Relaxed crystal structures

ScNbO4 (I41md), relaxed in r2SCAN:
{"group": "I4_1md", "cell": {"a": 6.741, "c": 6.28}, "sites": [["Sc", "4a", 0, 0, 0], ["Nb", "4a", 0, 0, 0.51], ["O", "8b", 0, 0.3075, 0.9822], ["O", "8b", 0, 0.302, 0.5094]]}

Sc2Ti3O9 (C2/c), relaxed in r2SCAN:
{"group": "C2/c", "cell": {"a": 17.391, "b": 5.041, "c": 7.206, "beta": 104.82}, "sites": [["Ti", "4a", 0, 0, 0], ["Sc", "8f", 0.0798, 0.4926, 0.8885], ["Ti", "8f", 0.2151, 0.0134, 0.5857], ["O", "4e", 0, 0.8192, 0.75], ["O", "8f", 0.0423, 0.3283, 0.6179], ["O", "8f", 0.1087, 0.8645, 0.5258], ["O", "8f", 0.1821, 0.3209, 0.4319], ["O", "8f", 0.2243, 0.8167, 0.3205]]}

Sc2Ti5O13 (C2/c), relaxed in r2SCAN:
{"group": "C2/c", "cell": {"a": 23.804, "b": 4.997, "c": 7.201, "beta": 93.4}, "sites": [["Ti", "4a", 0, 0, 0], ["Sc", "8f", 0.0571, 0.4959, 0.1742], ["Ti", "8f", 0.1521, 0.0059, 0.5745], ["Ti", "8f", 0.2013, 0.4872, 0.7989], ["O", "4e", 0, 0.8205, 0.25], ["O", "8f", 0.0301, 0.3292, 0.4143], ["O", "8f", 0.0768, 0.861, 0.5544], ["O", "8f", 0.1295, 0.3126, 0.7043], ["O", "8f", 0.1577, 0.8142, 0.8495], ["O", "8f", 0.1922, 0.6701, 0.5293], ["O", "8f", 0.2282, 0.1602, 0.6767]]}

Sc2Ti4O11 (C2/c), relaxed in r2SCAN:
{"group": "C2/c", "cell": {"a": 19.663, "b": 5.036, "c": 7.512, "beta": 102.62}, "sites": [["Sc", "8f", 0.0603, 0.4997, 0.1618], ["Ti", "8f", 0.095, -0.005, 0.3975], ["Ti", "8f", 0.2279, 0.5111, 0.8787], ["O", "4e", 0, 0.8042, 0.25], ["O", "8f", 0.0454, 0.3223, 0.4108], ["O", "8f", 0.0918, 0.877, 0.622], ["O", "8f", 0.1407, 0.3262, 0.8259], ["O", "8f", 0.1858, 0.8293, 0.9724], ["O", "8f", 0.2301, 0.3313, 0.1596]]}

Sc2Ti4O11 (C2/c), relaxed in r2SCAN:
{"group": "C2/c", "cell": {"a": 20.312, "b": 5.08, "c": 7.463, "beta": 104.69}, "sites": [["Ti", "8f", 0.0577, 0.5046, 0.1678], ["Sc", "8f", 0.0958, -0.0049, 0.3991], ["Ti", "8f", 0.2281, 0.5237, 0.8737], ["O", "4e", 0, 0.7827, 0.25], ["O", "8f", 0.044, 0.3532, 0.4266], ["O", "8f", 0.0866, 0.8297, 0.6398], ["O", "8f", 0.1363, 0.3424, 0.7994], ["O", "8f", 0.1901, 0.8239, 0.9804], ["O", "8f", 0.2306, 0.3181, 0.1546]]}

Sc2Ti5O13 (P-1), relaxed in r2SCAN:
{"group": "P-1", "cell": {"a": 5.575, "b": 7.151, "c": 11.547, "alpha": 83.5, "beta": 90.41, "gamma": 72.31}, "sites": [["Ti", "1a", 0, 0, 0], ["Ti", "1c", 0, 0.5, 0], ["Ti", "2i", 0.6079, 0.2349, 0.15], ["Ti", "2i", 0.6063, 0.7329, 0.1393], ["Sc", "2i", 0.2172, 0.4892, 0.2913], ["Sc", "2i", 0.2114, 0.9871, 0.2915], ["Ti", "2i", 0.7913, 0.7106, 0.4413], ["Ti", "2i", 0.7901, 0.2099, 0.4457], ["O", "2i", 0.2575, 0.8914, 0.1311], ["O", "2i", 0.8354, 0.1447, 0.2976], ["O", "2i", 0.4505, 0.3348, 0.4494], ["O", "2i", 0.361, 0.3335, 0.014], ["O", "2i", 0.963, 0.5793, 0.1544], ["O", "2i", 0.5924, 0.7987, 0.3127], ["O", "2i", 0.1982, 0.053, 0.4756], ["O", "2i", 0.7281, 0.9726, 0.1022], ["O", "2i", 0.342, 0.2127, 0.2412], ["O", "2i", 0.9321, 0.4351, 0.4097], ["O", "2i", 0.8983, 0.2622, 0.0544], ["O", "2i", 0.522, 0.501, 0.1961], ["O", "2i", 0.1149, 0.7411, 0.3839]]}

Sc2Ti4O11 (Cc), relaxed in r2SCAN:
{"group": "Cc", "cell": {"a": 19.927, "b": 5.057, "c": 7.479, "beta": 103.33}, "sites": [["Sc", "4a", 0.0603, 0.5004, 0.162], ["Ti", "4a", 0.0942, 0.9912, 0.4029], ["Ti", "4a", 0.2259, 0.5158, 0.8911], ["Ti", "4a", 0.9418, 0.5012, 0.3345], ["Sc", "4a", 0.9039, 0.9975, 0.1096], ["Ti", "4a", 0.7701, 0.5183, 0.6375], ["O", "4a", 0.0015, 0.7919, 0.266], ["O", "4a", 0.0424, 0.3186, 0.4088], ["O", "4a", 0.0895, 0.8804, 0.631], ["O", "4a", 0.1385, 0.3274, 0.8362], ["O", "4a", 0.1831, 0.8316, 0.9864], ["O", "4a", 0.2292, 0.3268, 0.1713], ["O", "4a", 0.9541, 0.3589, 0.0738], ["O", "4a", 0.9103, 0.8297, 0.8671], ["O", "4a", 0.8618, 0.3433, 0.7069], ["O", "4a", 0.8075, 0.8214, 0.5336], ["O", "4a", 0.768, 0.3238, 0.3566]]}

BiScO3 (Pnma), relaxed in r2SCAN:
{"group": "Pnma", "cell": {"a": 5.866, "b": 8.035, "c": 5.549}, "sites": [["Bi", "4c", 0.0402, 0.25, 0.9898], ["Sc", "4b", 0, 0, 0.5], ["O", "4c", 0.4644, 0.25, 0.1166], ["O", "8d", 0.3093, 0.055, 0.6822]]}

Sc2Ti3O9 (Cmc21), relaxed in r2SCAN:
{"group": "Cmc2_1", "cell": {"a": 3.76, "b": 10.161, "c": 17.626}, "sites": [["Sc", "4a", 0, 0.1308, 0.25], ["Sc", "4a", 0, 0.8045, 0.1363], ["Ti", "4a", 0, 0.0837, 0.0731], ["Ti", "4a", 0, 0.8006, 0.3621], ["Ti", "4a", 0, 0.0712, 0.4284], ["O", "4a", 0, 0.7149, 0.2561], ["O", "4a", 0, 0.9052, 0.0338], ["O", "4a", 0, 0.6246, 0.071], ["O", "4a", 0, 0.9931, 0.1681], ["O", "4a", 0, 0.2406, 0.1453], ["O", "4a", 0, 0.8887, 0.4577], ["O", "4a", 0, 0.6184, 0.4176], ["O", "4a", 0, 0.9741, 0.3275], ["O", "4a", 0, 0.246, 0.3595]]}

Sc2Ti3O9 (Cmcm), relaxed in r2SCAN:
{"group": "Cmcm", "cell": {"a": 3.77, "b": 10.308, "c": 17.414}, "sites": [["Ti", "4c", 0, 0.1133, 0.25], ["Sc", "8f", 0, 0.7928, 0.1388], ["Ti", "8f", 0, 0.0744, 0.0717], ["O", "4c", 0, 0.6773, 0.25], ["O", "8f", 0, 0.8993, 0.0387], ["O", "8f", 0, 0.6169, 0.0748], ["O", "8f", 0, 0.9845, 0.1754], ["O", "8f", 0, 0.2297, 0.1505]]}

Sc2Ti3O9 (Cc), relaxed in r2SCAN:
{"group": "Cc", "cell": {"a": 17.48, "b": 5.105, "c": 7.177, "beta": 106.65}, "sites": [["Sc", "4a", 0, -0.0014, 0], ["Sc", "4a", 0.0836, 0.5041, 0.9019], ["Ti", "4a", 0.2175, -0.0022, 0.5857], ["Ti", "4a", 0.9245, 0.499, 0.6139], ["Ti", "4a", 0.7875, 0.0017, 0.9274], ["O", "4a", 0.9983, 0.7908, 0.7468], ["O", "4a", 0.0459, 0.3418, 0.6324], ["O", "4a", 0.1173, 0.8578, 0.5325], ["O", "4a", 0.1885, 0.3151, 0.4447], ["O", "4a", 0.2311, 0.8219, 0.3308], ["O", "4a", 0.9511, 0.3548, 0.8747], ["O", "4a", 0.8897, 0.8324, 0.9931], ["O", "4a", 0.8313, 0.33, 0.0791], ["O", "4a", 0.7773, 0.8315, 0.1916]]}
